Relaxed surfaces of Ag2O3 (Fdd2)

Miller indices refer to the conventional cell with roughly a = 12.9 Å, b = 10.5 Å, c = 3.7 Å. A slab's termination, or an adsorbate's site, needn't be the most stable one. Unless it was free, the lattice is the bulk crystal's, which may come from another functional.

A (110) slab with H2O added as an adsorbate (Ag16H2O25), relaxed in r2SCAN with the first 22 atoms held:
43
Lattice="7.391 0 0 0 8.3151 0 0 0 22.541" pbc="T T F"
O 2.101 0.929 5.659
O 3.452 3.755 5.958
Ag 3.506 1.859 6.659
Ag 0.68 0.691 6.963
O 4.146 6.454 7.147
O 0.373 6.805 7.183
O 5.203 2.599 7.447
Ag 4.618 4.541 7.362
Ag 0.854 4.711 7.44
O 1.121 2.609 7.555
O 3.216 0.692 8.347
O 6.865 0.638 8.588
Ag 2.869 7.013 8.554
Ag 6.348 7.059 8.586
O 6.019 5.09 8.735
O 2.473 5.076 8.844
Ag 1.868 1.963 9.317
Ag 5.553 1.969 9.327
O 0.635 3.311 10.02
O 4.318 3.311 10.02
O 1.636 7.469 10.02
O 5.063 7.469 10.02
Ag 1.893 4.643 10.727
Ag 5.564 4.651 10.706
O 2.417 1.54 11.194
O 5.996 1.523 11.309
O 6.881 5.976 11.448
Ag 2.864 7.936 11.493
Ag 6.347 7.871 11.454
O 3.223 5.936 11.708
O 1.219 3.965 12.507
Ag 0.809 1.894 12.624
O 5.244 4.036 12.59
Ag 4.639 2.101 12.725
O 4.098 0.206 12.941
O 0.373 8.122 12.859
Ag 0.692 5.894 13.076
Ag 3.561 4.789 13.388
O 3.647 2.956 14.26
O 2.115 5.675 14.385
H 2.198 2.437 14.668
O 1.248 2.097 14.792
H 1.329 1.2 15.139

A (110) slab with NH3 added as an adsorbate (Ag16H3NO24), relaxed in r2SCAN with the first 22 atoms held:
44
Lattice="7.391 0 0 0 8.3151 0 0 0 22.541" pbc="T T F"
O 2.101 0.929 5.659
O 3.452 3.755 5.958
Ag 3.506 1.859 6.659
Ag 0.68 0.691 6.963
O 4.146 6.454 7.147
O 0.373 6.805 7.183
O 5.203 2.599 7.447
Ag 4.618 4.541 7.362
Ag 0.854 4.711 7.44
O 1.121 2.609 7.555
O 3.216 0.692 8.347
O 6.865 0.638 8.588
Ag 2.869 7.013 8.554
Ag 6.348 7.059 8.586
O 6.019 5.09 8.735
O 2.473 5.076 8.844
Ag 1.868 1.963 9.317
Ag 5.553 1.969 9.327
O 0.635 3.311 10.02
O 4.318 3.311 10.02
O 1.636 7.469 10.02
O 5.063 7.469 10.02
Ag 5.604 4.631 10.713
Ag 1.813 4.713 10.694
O 2.483 1.525 11.188
O 6.05 1.513 11.308
O 6.99 5.969 11.358
Ag 6.358 7.858 11.432
Ag 2.883 7.915 11.478
O 3.202 5.885 11.626
Ag 0.781 1.925 12.54
O 5.282 4.013 12.646
Ag 4.686 1.998 12.7
O 1.27 4.166 12.774
O 4.162 0.113 12.907
O 0.273 8.142 12.927
Ag 3.321 4.38 12.963
Ag 0.529 6.084 13.168
O 3.376 2.739 14.029
H 1.231 3.959 14.518
O 1.335 5.873 15.111
N 1.315 4.506 15.41
H 2.2 4.223 15.839
H 0.54 4.286 16.039

A (110) slab with NH3 added as an adsorbate (Ag16H3NO24), relaxed in r2SCAN with the first 22 atoms held:
44
Lattice="7.391 0 0 0 8.3151 0 0 0 22.541" pbc="T T F"
O 2.101 0.929 5.659
O 3.452 3.755 5.958
Ag 3.506 1.859 6.659
Ag 0.68 0.691 6.963
O 4.146 6.454 7.147
O 0.373 6.805 7.183
O 5.203 2.599 7.447
Ag 4.618 4.541 7.362
Ag 0.854 4.711 7.44
O 1.121 2.609 7.555
O 3.216 0.692 8.347
O 6.865 0.638 8.588
Ag 2.869 7.013 8.554
Ag 6.348 7.059 8.586
O 6.019 5.09 8.735
O 2.473 5.076 8.844
Ag 1.868 1.963 9.317
Ag 5.553 1.969 9.327
O 0.635 3.311 10.02
O 4.318 3.311 10.02
O 1.636 7.469 10.02
O 5.063 7.469 10.02
Ag 1.904 4.635 10.718
Ag 5.575 4.649 10.713
O 2.37 1.523 11.247
O 5.978 1.513 11.285
O 6.9 5.984 11.448
Ag 6.365 7.883 11.445
Ag 2.868 7.906 11.494
O 3.241 5.916 11.699
O 1.239 3.972 12.501
O 5.258 4.006 12.604
Ag 0.976 1.879 12.682
Ag 4.607 2.073 12.679
O 4.104 0.173 12.937
O 0.403 8.134 12.865
Ag 0.726 5.906 13.068
Ag 3.56 4.751 13.397
O 3.585 2.889 14.2
H 6.608 3.112 14.162
N 7.294 2.398 14.407
O 2.108 5.622 14.414
H 6.834 1.594 14.819
H 0.589 2.788 15.048
